Relaxed point defects in AlGa2InO6 (Pna21)

Each is one defect in a periodic cell, named by the atoms that it adds and removes. Nearby atoms may have rearranged, and its site needn't be the most stable one. Unless it was free, the lattice is the bulk crystal's, which may come from another functional.

O in place of one In atom (Al8Ga16In7O49, charge +2, atomic moments summing to 0.9 μB), loosely relaxed in r2SCAN:
80
Lattice="5.1983 8.6837 0 5.1983 -8.6837 0 5.1983 0 -9.5792" pbc="T T T"
Al 11.347 -2.865 -9.53
Al 8.746 -1.427 -9.515
Al 13.955 -1.386 -9.522
Al 11.373 5.823 -9.418
O 13.12 -2.762 -8.517
O 10.435 7.192 -8.512
O 7.803 -2.664 -8.375
O 10.562 -1.411 -8.445
O 10.286 -6.997 -8.347
O 7.798 -0.124 -8.306
O 13.009 -0.095 -8.329
O 10.408 4.537 -8.309
O 10.358 1.605 -8.198
O 7.767 2.827 -8.208
O 10.578 -3.966 -8.147
O 7.784 -5.665 -7.909
Ga 8.647 -7.287 -7.624
Ga 8.653 1.349 -7.585
Ga 6.053 3.071 -7.645
Ga 11.192 3.063 -7.484
Ga 9.238 -3.122 -7.057
Ga 12.017 -1.25 -7.013
Ga 6.913 -1.301 -6.938
Ga 9.422 5.645 -6.933
O 11.102 -2.813 -6.229
O 5.913 -2.691 -6.116
O 8.559 -1.683 -6.058
O 8.453 7.027 -6.098
O 8.729 -4.508 -5.862
O 6.195 0.102 -5.887
O 11.422 0.079 -5.752
O 5.987 2.872 -5.802
O 8.859 4.235 -5.78
O 8.644 -7.233 -5.741
O 8.607 1.458 -5.722
O 11.148 2.806 -5.622
In 6.924 -3.972 -4.852
In 4.421 -0.423 -4.887
In 9.577 -0.351 -4.857
In 7.032 4.674 -4.865
Al 7.029 -7.284 -4.808
Al 6.896 1.409 -4.843
Al 4.354 2.886 -4.813
Al 9.459 2.9 -4.673
O 5.24 1.554 -3.761
O 7.734 -5.896 -3.705
O 7.686 2.771 -3.745
O 7.808 0.092 -3.603
O 5.256 4.161 -3.612
O 10.561 -1.605 -3.481
O 2.681 0.175 -3.514
O 5.232 -4.523 -3.428
O 7.92 -2.871 -3.37
O 5.31 -1.609 -3.411
O 10.157 1.624 -3.44
O 7.916 5.839 -3.338
Ga 9.642 -3.058 -2.804
Ga 7.004 -1.377 -2.793
Ga 7.03 7.354 -2.783
Ga 4.402 -3.036 -2.637
Ga 6.088 2.79 -2.408
Ga 6.374 -5.579 -2.286
Ga 8.691 1.164 -2.236
Ga 3.481 1.262 -2.064
O 7.058 1.551 -1.387
O 4.453 2.735 -1.417
O 1.774 1.634 -1.33
O 8.933 3.269 -1.244
O 6.783 -4.276 -0.985
O 4.176 -0.06 -0.975
O 9.428 -0.054 -1.029
O 6.93 4.317 -0.992
O 4.582 5.767 -0.961
O 1.868 -1.516 -0.927
O 7.108 -1.47 -0.947
O 4.531 -2.718 -0.85
O 8.192 3.94 -0.443
In 6.031 0.325 -0.062
In 3.48 4.042 -0.08
In 0.858 0.307 -0.022

O in place of one In atom (Al8Ga16In7O49, charge -2, atomic moments summing to 0.9 μB), loosely relaxed in r2SCAN:
80
Lattice="5.1983 8.6837 0 5.1983 -8.6837 0 5.1983 0 -9.5792" pbc="T T T"
In 11.167 0.309 -9.568
Al 11.217 -2.919 -9.496
Al 13.864 -1.468 -9.491
Al 8.681 -1.429 -9.505
Al 11.309 5.823 -9.411
O 12.986 -2.799 -8.512
O 10.318 7.121 -8.48
O 7.681 -2.596 -8.385
O 10.407 -1.492 -8.43
O 10.42 -4.072 -8.266
O 12.951 -0.179 -8.311
O 7.713 -0.087 -8.325
O 12.852 2.774 -8.272
O 10.366 4.526 -8.305
O 10.242 1.61 -8.194
O 7.655 2.843 -8.207
O 10.323 -7.199 -8.105
Ga 8.564 -7.296 -7.64
Ga 11.119 -5.614 -7.643
Ga 8.552 1.371 -7.589
Ga 11.25 3.043 -7.591
Ga 9.542 -3.05 -6.926
Ga 7.016 -1.34 -6.936
Ga 12.12 -1.306 -6.926
Ga 9.578 5.659 -6.894
O 6.042 -2.718 -6.064
O 11.221 -2.696 -6.061
O 8.68 -1.601 -6.083
O 8.615 7.054 -6.119
O 8.652 -7.236 -5.757
O 8.866 -4.423 -5.808
O 6.318 0.056 -5.787
O 11.506 0.109 -5.822
O 6.02 2.873 -5.776
O 8.902 4.25 -5.793
O 8.621 1.488 -5.736
O 11.228 2.914 -5.729
In 4.469 -0.344 -4.877
In 7.062 4.653 -4.877
Al 6.965 -7.225 -4.761
In 7.042 -4.042 -4.801
In 9.679 -0.281 -4.841
Al 6.963 1.432 -4.776
Al 4.342 2.899 -4.801
Al 9.552 2.9 -4.714
O 7.904 -5.902 -3.771
O 10.495 1.535 -3.801
O 5.285 1.583 -3.745
O 7.801 2.793 -3.736
O 5.294 4.186 -3.574
O 2.729 0.171 -3.527
O 7.892 0.177 -3.502
O 5.244 -4.541 -3.45
O 7.956 -2.784 -3.381
O 5.338 -1.596 -3.415
O 10.553 -1.539 -3.391
O 7.938 5.904 -3.4
Ga 9.662 -3.026 -2.785
Ga 7.018 -1.319 -2.764
Ga 7.053 7.388 -2.783
Ga 4.399 -3.053 -2.672
Ga 6.04 2.89 -2.307
Ga 3.467 1.326 -2.105
Ga 5.97 -5.653 -1.996
Ga 8.62 1.248 -2
O 6.896 1.547 -1.365
O 4.387 2.785 -1.385
O 1.808 1.612 -1.34
O 4.469 -6.234 -1.189
O 8.029 4.281 -1.055
O 6.662 4.43 -1.088
O 6.73 -4.237 -1.015
O 9.332 -0.22 -1.028
O 4.127 -0.018 -0.969
O 4.492 -2.644 -0.914
O 1.79 -1.471 -0.936
O 7.008 -1.467 -0.924
O 4.456 5.758 -0.938
In 0.719 0.357 -0.081
In 3.374 4.057 -0.061

O in place of one In atom (Al8Ga16In7O49, charge -4, atomic moments summing to 0.9 μB), loosely relaxed in r2SCAN:
80
Lattice="5.1983 8.6837 0 5.1983 -8.6837 0 5.1983 0 -9.5792" pbc="T T T"
In 11.148 0.319 -9.562
Al 11.078 -2.898 -9.479
Al 8.611 -1.375 -9.509
Al 13.738 -1.452 -9.432
Al 11.224 5.931 -9.374
O 12.779 -2.706 -8.38
O 7.587 -2.554 -8.422
O 10.268 -1.49 -8.424
O 10.215 7.111 -8.421
O 7.665 -0.05 -8.32
O 12.888 -0.136 -8.282
O 12.853 2.791 -8.336
O 10.315 4.528 -8.321
O 10.362 -4.096 -8.215
O 10.231 1.65 -8.223
O 10.312 -7.193 -8.078
O 7.64 2.883 -8.125
Ga 8.541 -7.286 -7.622
Ga 11.098 -5.619 -7.566
Ga 8.55 1.369 -7.608
Ga 11.255 3.077 -7.621
Ga 9.572 -3.068 -6.853
Ga 12.169 -1.409 -6.903
Ga 6.996 -1.335 -6.942
Ga 9.608 5.65 -6.869
O 6.087 -2.78 -6.078
O 8.648 -1.652 -6.064
O 8.673 7.061 -6.12
O 11.227 -2.748 -5.965
O 8.627 -7.254 -5.759
O 8.892 -4.488 -5.8
O 11.514 0.017 -5.827
O 8.652 1.354 -5.779
O 11.262 2.88 -5.774
O 8.923 4.219 -5.787
O 6.291 -0.023 -5.747
O 6.039 2.793 -5.714
Al 6.998 -7.296 -4.778
In 7.088 -4.045 -4.768
In 9.697 -0.371 -4.801
Al 9.618 2.811 -4.776
In 7.099 4.576 -4.772
In 4.464 -0.452 -4.74
Al 6.96 1.321 -4.732
Al 4.37 2.848 -4.736
O 10.567 1.464 -3.859
O 7.98 2.614 -3.873
O 7.895 -5.904 -3.754
O 5.17 1.418 -3.737
O 5.343 4.085 -3.551
O 8.009 6.102 -3.596
O 5.307 -4.608 -3.493
O 7.865 0.082 -3.465
O 2.708 0.196 -3.507
O 5.363 -1.801 -3.371
O 8.084 -2.864 -3.343
O 10.532 -1.556 -3.286
Ga 7.041 -1.471 -2.726
Ga 7.052 7.401 -2.749
Ga 4.23 -3.275 -2.607
Ga 9.816 -3.117 -2.565
Ga 3.678 1.378 -2.175
Ga 6.109 -5.662 -2.086
O 8.124 3.924 -2.147
Ga 8.575 1.259 -1.995
Ga 6.28 3.305 -1.888
O 6.876 1.614 -1.358
O 2.06 1.782 -1.277
O 4.494 2.871 -1.331
O 6.219 5.056 -1.302
O 4.72 -6.474 -1.233
O 6.614 -4.207 -0.973
O 9.215 -0.199 -0.952
O 4.157 -0.011 -0.99
O 4.318 -2.704 -0.878
O 6.873 -1.449 -0.882
O 1.747 -1.219 -0.909
O 4.002 5.846 -0.834
In 0.668 0.555 -0.219
In 3.275 4.025 -0.07

Ga in place of one O atom (Al8Ga17In8O47, charge +1), loosely relaxed in r2SCAN:
80
Lattice="5.1983 8.6837 0 5.1983 -8.6837 0 5.1983 0 -9.5792" pbc="T T T"
Al 8.681 -1.442 -9.564
Al 11.278 5.788 -9.568
In 8.677 -4.622 -9.532
Al 11.325 -2.87 -9.454
Al 13.874 -1.431 -9.539
O 7.769 -2.823 -8.573
O 10.375 7.141 -8.551
O 13.015 -2.787 -8.503
O 10.414 -1.478 -8.45
O 10.374 4.519 -8.37
O 10.275 -7.106 -8.264
O 7.719 -0.186 -8.341
O 12.951 -0.153 -8.327
O 10.373 -4.133 -8.234
O 10.269 1.555 -8.189
O 7.692 2.804 -8.188
O 12.873 2.786 -8.23
Ga 8.601 -7.358 -7.596
Ga 8.571 1.315 -7.591
Ga 5.993 3.007 -7.596
Ga 11.18 3.027 -7.596
Ga 9.522 5.682 -6.96
Ga 9.471 -2.97 -6.921
Ga 6.892 -1.227 -6.904
Ga 12.091 -1.181 -6.932
O 5.993 -2.668 -6.16
O 11.104 -2.536 -6.15
O 8.558 -1.562 -6.112
O 8.563 7.066 -6.103
O 8.654 -7.214 -5.752
O 8.871 -4.407 -5.811
O 6.244 0.175 -5.832
O 11.447 0.187 -5.829
O 11.255 2.928 -5.759
O 8.891 4.308 -5.802
O 8.593 1.543 -5.732
O 6.047 2.96 -5.739
In 6.971 4.844 -5.084
In 7.06 -3.953 -4.907
In 4.446 -0.315 -4.867
In 9.621 -0.242 -4.87
Al 6.94 1.508 -4.771
Al 9.608 2.965 -4.756
Al 6.938 -7.227 -4.737
Al 4.318 2.912 -4.74
O 7.927 -6.041 -3.691
O 5.333 1.602 -3.744
O 10.451 1.601 -3.75
O 7.913 2.951 -3.676
O 5.502 -4.515 -3.553
O 2.672 0.03 -3.559
O 7.866 0.283 -3.536
O 5.156 4.122 -3.489
O 7.886 -2.747 -3.404
O 5.359 -1.5 -3.392
O 10.385 -1.453 -3.363
Ga 6.981 7.152 -2.993
Ga 9.583 -3.019 -2.826
Ga 7.065 -1.228 -2.783
Ga 4.663 -3.03 -2.671
Ga 7.808 4.717 -2.722
Ga 5.821 2.812 -2.185
Ga 6.058 -5.645 -2.106
Ga 3.318 1.233 -2.12
Ga 8.65 1.317 -2.065
O 4.331 -5.89 -1.36
O 1.684 1.579 -1.333
O 6.931 1.59 -1.341
O 4.26 2.632 -1.266
O 6.777 4.363 -1.173
O 1.817 -1.559 -1.057
O 6.71 -4.26 -0.966
O 4.11 -0.092 -1.024
O 9.309 -0.083 -1.018
O 4.417 5.789 -0.967
O 7.019 -1.458 -0.936
O 4.523 -2.805 -0.796
In 0.761 0.239 -0.095
In 5.939 0.298 -0.051
In 3.361 4.046 -0.062

Ga in place of one O atom (Al8Ga17In8O47, charge +3), loosely relaxed in r2SCAN:
80
Lattice="5.1983 8.6837 0 5.1983 -8.6837 0 5.1983 0 -9.5792" pbc="T T T"
Al 13.851 -1.403 -9.577
Al 11.251 -2.884 -9.542
Al 8.787 -1.399 -9.368
Al 11.121 5.692 -9.381
O 7.62 -2.639 -8.633
O 12.904 -2.696 -8.478
O 10.445 -1.517 -8.464
O 10.289 7.141 -8.538
O 12.92 -0.079 -8.38
O 7.741 -0.155 -8.318
O 10.242 -7.111 -8.178
O 10.317 -4.094 -8.197
O 10.235 4.498 -8.242
O 10.291 1.512 -8.127
O 7.668 2.834 -8.132
O 12.859 2.895 -8.121
Ga 8.539 -7.307 -7.569
Ga 8.564 1.339 -7.563
Ga 5.955 3.029 -7.561
Ga 11.143 3.022 -7.529
Ga 12.089 -1.37 -7.251
Ga 7.029 -1.344 -6.904
Ga 9.536 5.654 -6.794
Ga 9.67 -3.123 -6.657
O 6.065 -2.742 -6.13
O 8.736 -1.626 -6.146
O 8.532 7.12 -6.027
O 11.397 -2.732 -5.949
O 6.372 0.066 -5.82
O 8.589 -7.25 -5.711
O 8.885 -4.464 -5.672
O 11.499 -0.065 -5.733
O 8.632 1.484 -5.719
O 6 2.819 -5.708
O 11.238 2.855 -5.684
O 8.916 4.278 -5.695
In 4.568 -0.238 -4.85
In 7.026 -4.043 -4.773
In 9.546 -0.257 -4.766
Al 6.933 -7.236 -4.684
Al 6.967 1.406 -4.709
Al 4.328 2.841 -4.669
Al 9.584 2.88 -4.69
In 7.077 4.404 -4.724
Ga 7.081 7.221 -4.667
O 5.267 1.511 -3.707
O 10.466 1.525 -3.715
O 7.909 2.726 -3.677
O 7.893 -5.99 -3.645
O 5.281 -4.517 -3.454
O 2.607 0.026 -3.528
O 7.852 0.173 -3.48
O 5.285 4.124 -3.457
O 8.002 -2.737 -3.444
O 5.337 -1.591 -3.449
O 10.7 -1.57 -3.449
O 7.844 5.989 -3.37
Ga 4.395 -2.999 -2.774
Ga 9.676 -3.015 -2.791
Ga 7.017 -1.334 -2.784
Ga 3.386 1.304 -2.12
Ga 8.633 1.345 -2.077
Ga 6.934 7.395 -2.066
Ga 5.999 -5.632 -2.013
Ga 5.995 3.073 -1.994
O 4.323 -5.912 -1.259
O 1.742 1.631 -1.275
O 6.977 1.691 -1.282
O 4.354 2.654 -1.236
O 9.333 -0.096 -1.074
O 6.706 -4.231 -0.966
O 4.058 -0.129 -1.008
O 6.676 4.521 -0.981
O 4.367 -2.845 -0.905
O 6.953 -1.444 -0.948
O 4.343 5.798 -0.94
In 5.923 0.384 -0.116
In 3.32 4.004 -0.051
In 3.318 -4.583 -0.014
In 0.725 0.313 -0.007

Ga in place of one O atom (Al8Ga17In8O47, charge +5), loosely relaxed in r2SCAN:
80
Lattice="5.1983 8.6837 0 5.1983 -8.6837 0 5.1983 0 -9.5792" pbc="T T T"
In 5.92 0.255 -9.56
Al 11.172 -2.93 -9.462
Al 13.706 -1.408 -9.52
Al 8.771 -1.281 -9.463
Al 10.83 5.712 -9.403
O 12.757 -2.689 -8.447
O 10.262 -1.619 -8.403
O 10.042 7.032 -8.41
O 12.837 -0.054 -8.333
O 10.207 4.443 -8.296
O 10.199 -7.165 -8.191
O 10.241 -4.159 -8.199
O 7.76 -0.245 -8.186
O 10.292 1.497 -8.089
O 7.635 2.769 -8.118
O 12.847 2.948 -8.103
Ga 5.912 2.972 -7.58
Ga 8.507 -7.294 -7.542
Ga 8.58 1.322 -7.509
Ga 11.116 3.029 -7.512
Ga 12.105 -1.352 -7.153
Ga 9.601 5.777 -6.843
Ga 9.738 -3.068 -6.652
Ga 7.13 -1.184 -6.619
O 6.242 -2.768 -6.357
O 8.814 -1.596 -5.99
O 11.411 -2.658 -5.872
O 8.553 7.152 -5.949
O 9.05 4.321 -5.765
O 8.627 -7.153 -5.701
O 8.919 -4.392 -5.658
O 11.527 -0.059 -5.654
O 6.352 0.16 -5.706
O 8.668 1.488 -5.672
O 6.001 2.839 -5.727
O 11.286 2.848 -5.68
In 7.164 4.409 -4.917
In 7.036 -4.021 -4.839
In 4.543 -0.151 -4.784
Al 6.998 -7.204 -4.671
In 9.635 -0.216 -4.657
Al 7.019 1.485 -4.663
Al 4.36 2.912 -4.675
Al 9.631 2.908 -4.688
Ga 7.148 7.307 -4.508
O 10.517 1.539 -3.677
O 7.932 2.822 -3.704
O 7.899 -5.936 -3.587
O 2.727 0.123 -3.59
O 5.358 1.614 -3.642
O 5.364 -4.52 -3.485
O 7.925 -2.686 -3.47
O 5.38 -1.581 -3.48
O 5.331 4.178 -3.48
O 8.027 5.875 -3.452
O 7.897 0.219 -3.423
O 10.849 -1.707 -3.213
Ga 9.543 -3.074 -2.837
Ga 4.569 -3.027 -2.75
Ga 7.013 -1.276 -2.739
Ga 5.961 2.933 -2.157
Ga 6.12 -5.689 -2.092
Ga 3.36 1.253 -2.101
Ga 8.704 1.278 -2.018
Ga 6.926 6.158 -2.034
O 4.445 -5.991 -1.328
O 1.766 1.57 -1.206
O 7.087 1.814 -1.198
O 4.378 2.613 -1.235
O 6.648 -4.233 -0.966
O 9.332 -0.171 -0.998
O 4.143 -0.103 -1.036
O 6.646 4.571 -1.024
O 4.216 5.761 -0.971
O 4.216 -2.907 -0.883
O 6.856 -1.403 -0.91
O 1.801 -1.721 -0.381
In 3.356 -4.824 -0.116
In 5.937 0.475 -0.113
In 3.249 3.908 -0.067

Ga in place of one O atom (Al8Ga17In8O47, charge -1), loosely relaxed in r2SCAN:
80
Lattice="5.1983 8.6837 0 5.1983 -8.6837 0 5.1983 0 -9.5792" pbc="T T T"
Al 11.266 -2.885 -9.487
Al 8.649 -1.437 -9.516
Al 13.842 -1.429 -9.521
Al 11.246 5.832 -9.525
O 7.755 -2.836 -8.552
O 12.947 -2.791 -8.512
O 10.346 -1.505 -8.493
O 10.389 4.503 -8.408
O 10.268 7.091 -8.437
O 10.333 -4.177 -8.289
O 7.705 -0.185 -8.257
O 12.918 -0.182 -8.275
O 10.239 -7.131 -8.17
O 10.279 1.544 -8.178
O 7.644 2.774 -8.238
O 12.853 2.793 -8.245
Ga 8.538 -7.352 -7.57
Ga 8.571 1.325 -7.604
Ga 5.963 3.008 -7.582
Ga 11.163 3.034 -7.577
Ga 9.507 -3.037 -6.923
Ga 12.161 -1.277 -6.877
Ga 9.627 5.679 -6.949
Ga 6.952 -1.27 -6.828
O 11.174 -2.667 -6.2
O 6.094 -2.762 -6.138
O 8.62 -1.633 -6.087
O 9.021 4.131 -5.999
O 8.613 6.981 -6.021
O 8.899 -4.469 -5.841
O 6.239 0.095 -5.776
O 11.512 0.105 -5.794
O 8.623 1.43 -5.768
O 11.298 2.853 -5.755
O 8.654 -7.24 -5.731
O 6.051 2.854 -5.736
In 7.133 4.662 -5.153
In 9.649 -0.274 -4.885
In 7.101 -4.062 -4.834
In 4.431 -0.322 -4.786
Al 6.963 -7.241 -4.722
Al 6.977 1.403 -4.711
Al 4.342 2.897 -4.714
Al 9.6 2.889 -4.731
O 10.522 1.562 -3.759
O 7.899 -5.955 -3.72
O 5.316 1.569 -3.71
O 8.018 2.571 -3.674
O 5.42 -4.546 -3.554
O 7.843 0.117 -3.531
O 2.683 0.198 -3.515
O 7.942 -2.839 -3.377
O 5.371 -1.578 -3.407
O 5.036 4.068 -3.419
O 10.294 -1.28 -3.237
Ga 7.493 5.258 -2.883
Ga 4.48 -3.055 -2.757
Ga 9.682 -2.967 -2.831
Ga 7.064 -1.359 -2.783
Ga 6.918 7.425 -2.777
Ga 5.892 2.892 -2.173
Ga 6.027 -5.652 -2.11
Ga 3.362 1.3 -2.068
Ga 8.59 1.333 -2.146
O 4.356 -5.958 -1.311
O 1.694 1.595 -1.317
O 6.918 1.619 -1.299
O 4.319 2.649 -1.207
O 6.761 4.475 -1.201
O 6.702 -4.255 -0.992
O 4.082 -0.087 -0.994
O 6.986 -1.47 -0.929
O 9.248 -0.024 -0.937
O 4.399 5.833 -0.95
O 4.462 -2.84 -0.845
O 1.705 -1.386 -0.817
In 3.401 -4.625 -0.058
In 5.929 0.284 -0.05
In 3.342 4.077 -0.066
In 0.703 0.32 -0.018

Ga in place of one O atom (Al8Ga17In8O47, charge +2, atomic moments summing to 0.8 μB), loosely relaxed in r2SCAN:
80
Lattice="5.1983 8.6837 0 5.1983 -8.6837 0 5.1983 0 -9.5792" pbc="T T T"
In 8.639 -4.644 -9.483
Al 11.296 -2.888 -9.483
Al 8.668 -1.452 -9.534
Al 13.851 -1.451 -9.538
Al 11.262 5.773 -9.549
O 7.763 -2.833 -8.558
O 12.987 -2.798 -8.513
O 10.361 -1.533 -8.476
O 10.333 7.108 -8.525
O 10.366 4.511 -8.383
O 10.221 -7.1 -8.298
O 10.367 -4.141 -8.258
O 7.702 -0.196 -8.319
O 12.93 -0.175 -8.318
O 10.257 1.538 -8.177
O 7.674 2.778 -8.212
O 12.838 2.758 -8.22
Ga 8.567 -7.371 -7.584
Ga 8.562 1.308 -7.582
Ga 5.973 2.989 -7.633
Ga 11.151 3.025 -7.595
Ga 9.576 5.727 -6.989
Ga 9.51 -2.954 -6.92
Ga 6.947 -1.237 -6.853
Ga 12.135 -1.194 -6.893
O 6.037 -2.676 -6.148
O 11.155 -2.563 -6.135
O 8.624 -1.536 -6.097
O 8.59 7.052 -6.063
O 8.941 4.308 -5.864
O 8.903 -4.39 -5.815
O 6.267 0.17 -5.819
O 11.479 0.183 -5.809
O 6.035 2.917 -5.78
O 11.264 2.922 -5.757
O 8.663 -7.202 -5.746
O 8.609 1.552 -5.724
In 7.031 4.736 -5.187
In 7.084 -3.974 -4.893
In 4.453 -0.28 -4.865
In 9.661 -0.226 -4.834
Al 6.955 1.505 -4.777
Al 4.338 2.928 -4.754
Al 9.62 2.969 -4.789
Al 6.958 -7.199 -4.743
O 7.917 -5.972 -3.708
O 5.344 1.623 -3.745
O 10.466 1.634 -3.739
O 7.892 3.017 -3.742
O 5.432 -4.474 -3.57
O 2.694 0.08 -3.535
O 7.893 0.304 -3.521
O 5.259 4.156 -3.508
O 7.919 -2.726 -3.419
O 5.371 -1.461 -3.398
O 10.487 -1.506 -3.4
Ga 7.034 7.235 -2.897
Ga 9.611 -3.02 -2.825
Ga 7.086 -1.218 -2.788
Ga 4.682 -2.979 -2.706
Ga 7.783 4.66 -2.698
Ga 5.798 2.788 -2.184
Ga 6.01 -5.651 -2.129
Ga 3.288 1.247 -2.07
Ga 8.631 1.293 -2.008
O 9.435 2.87 -1.439
O 6.828 -7.107 -1.331
O 6.906 1.576 -1.328
O 4.233 2.651 -1.279
O 6.776 4.349 -1.16
O 6.683 -4.261 -1.003
O 1.799 -1.552 -1.008
O 4.081 -0.098 -1.006
O 9.315 -0.102 -1.005
O 4.415 5.788 -0.973
O 4.455 -2.834 -0.862
O 6.994 -1.461 -0.945
In 3.334 4.059 -0.06
In 0.756 0.229 -0.047
In 5.916 0.28 -0.033

Ga in place of one O atom (Al8Ga17In8O47, charge +4, atomic moments summing to 0.7 μB), loosely relaxed in r2SCAN:
80
Lattice="5.1983 8.6837 0 5.1983 -8.6837 0 5.1983 0 -9.5792" pbc="T T T"
Al 11.259 -2.904 -9.56
In 5.869 0.379 -9.486
Al 11.101 5.668 -9.361
Al 8.794 -1.422 -9.337
O 7.597 -2.625 -8.674
O 10.319 7.172 -8.569
O 12.893 -2.697 -8.494
O 10.462 -1.469 -8.514
O 12.926 -0.076 -8.4
O 7.737 -0.15 -8.33
O 10.315 -4.057 -8.171
O 7.635 2.804 -8.159
O 10.212 4.503 -8.215
O 10.21 -7.048 -8.123
O 10.274 1.503 -8.149
O 12.843 2.911 -8.125
Ga 8.5 -7.295 -7.562
Ga 8.553 1.341 -7.553
Ga 11.129 3.011 -7.538
Ga 5.959 3.073 -7.517
Ga 12.083 -1.362 -7.277
Ga 7.032 -1.338 -6.911
Ga 9.534 5.631 -6.748
Ga 9.667 -3.145 -6.604
O 8.752 -1.617 -6.174
O 6.072 -2.734 -6.133
O 8.535 7.115 -6.047
O 11.403 -2.749 -5.933
O 11.491 -0.074 -5.759
O 6.384 0.081 -5.831
O 8.581 -7.248 -5.706
O 8.867 -4.479 -5.651
O 8.638 1.49 -5.713
O 6.006 2.83 -5.669
O 11.238 2.865 -5.69
O 8.898 4.274 -5.66
In 4.586 -0.249 -4.879
In 7.016 -4.026 -4.754
In 9.552 -0.257 -4.767
Al 6.929 -7.228 -4.716
Al 6.975 1.41 -4.701
Al 4.329 2.84 -4.661
Al 9.588 2.874 -4.682
In 7.081 4.405 -4.651
Ga 7.085 7.2 -4.709
O 5.232 1.501 -3.682
O 10.486 1.528 -3.725
O 7.897 -6.004 -3.618
O 2.627 0.038 -3.598
O 7.918 2.714 -3.648
O 8.059 -2.716 -3.47
O 5.358 -1.605 -3.473
O 7.86 0.172 -3.488
O 5.288 -4.525 -3.445
O 10.758 -1.514 -3.392
O 5.283 4.128 -3.421
O 7.865 6.042 -3.334
Ga 4.416 -2.998 -2.762
Ga 9.723 -2.976 -2.768
Ga 7.037 -1.341 -2.806
Ga 1.884 -1.045 -2.175
Ga 3.419 1.374 -2.191
Ga 8.615 1.328 -2.068
Ga 5.992 -5.699 -2.031
Ga 5.988 3.073 -1.955
O 1.701 1.457 -1.376
O 6.946 1.65 -1.287
O 4.33 -5.956 -1.235
O 4.356 2.62 -1.178
O 3.892 -0.231 -1.114
O 9.365 -0.11 -1.085
O 6.698 -4.299 -0.96
O 6.956 -1.458 -0.972
O 6.672 4.51 -0.958
O 4.381 -2.869 -0.895
O 4.349 5.794 -0.925
In 5.878 0.352 -0.137
In 3.329 -4.593 -0.018
Al 8.653 -1.397 -0.005
In 3.316 4.017 -0.03

Al in place of one O atom (Al9Ga16In8O47, charge +1), loosely relaxed in r2SCAN:
80
Lattice="5.1983 8.6837 0 5.1983 -8.6837 0 5.1983 0 -9.5792" pbc="T T T"
Al 11.317 -2.859 -9.491
Al 13.882 -1.44 -9.534
In 8.707 -4.599 -9.317
O 7.74 -2.817 -8.567
O 10.38 7.13 -8.552
O 13.026 -2.784 -8.523
O 10.424 -1.483 -8.468
O 10.376 4.511 -8.392
O 10.264 -7.011 -8.303
O 7.712 -0.2 -8.347
O 12.956 -0.155 -8.334
O 10.431 -4.107 -8.204
O 10.268 1.533 -8.211
O 12.844 2.728 -8.235
O 7.701 2.773 -8.21
Ga 8.622 -7.376 -7.587
Ga 8.579 1.287 -7.607
Ga 11.157 3.015 -7.62
Ga 6.048 3.039 -7.52
Ga 9.53 5.697 -6.976
Ga 9.558 -2.948 -6.853
Ga 6.904 -1.245 -6.895
Ga 12.113 -1.184 -6.927
O 6.008 -2.682 -6.164
O 11.191 -2.568 -6.13
O 8.593 -1.535 -6.129
O 8.607 7.11 -6.125
O 6.24 0.189 -5.857
O 8.66 -7.18 -5.751
O 8.872 -4.393 -5.838
O 11.461 0.19 -5.825
O 8.597 1.546 -5.755
O 11.238 2.901 -5.788
O 8.871 4.341 -5.812
O 6.067 2.997 -5.694
In 7.054 -3.985 -4.908
In 4.429 -0.26 -4.853
In 9.635 -0.233 -4.862
Al 9.544 -5.724 -4.75
Al 6.932 1.529 -4.796
Al 9.606 2.97 -4.835
In 7.106 5.02 -4.813
Al 6.945 -7.22 -4.733
O 7.879 -5.959 -3.717
O 5.319 1.622 -3.747
O 10.394 1.621 -3.739
O 7.891 2.936 -3.74
O 5.445 -4.499 -3.601
O 7.838 0.256 -3.559
O 2.641 0.099 -3.547
O 5.172 4.157 -3.48
O 7.884 -2.759 -3.425
O 5.309 -1.485 -3.402
O 10.342 -1.374 -3.292
Ga 6.991 7.099 -3.045
Ga 4.446 -2.962 -2.774
Ga 9.59 -2.98 -2.828
Ga 7.025 -1.266 -2.817
Al 8.161 4.022 -2.386
Ga 6.064 -5.581 -2.168
Ga 5.752 2.8 -2.194
Ga 3.252 1.211 -2.082
Ga 8.662 1.211 -2.092
O 9.352 2.929 -1.482
O 6.795 -7.068 -1.35
O 6.927 1.581 -1.389
O 4.21 2.614 -1.268
O 6.861 4.311 -1.205
O 1.816 -1.561 -1.072
O 6.698 -4.261 -0.971
O 7.027 -1.457 -0.962
O 4.094 -0.097 -1.018
O 9.327 -0.06 -0.964
O 4.435 5.781 -0.971
O 4.483 -2.832 -0.813
In 0.786 0.243 -0.058
In 5.946 0.292 -0.07
In 3.35 4.058 -0.055
Al 3.471 -1.466 0
Al 6.098 5.78 -0.028
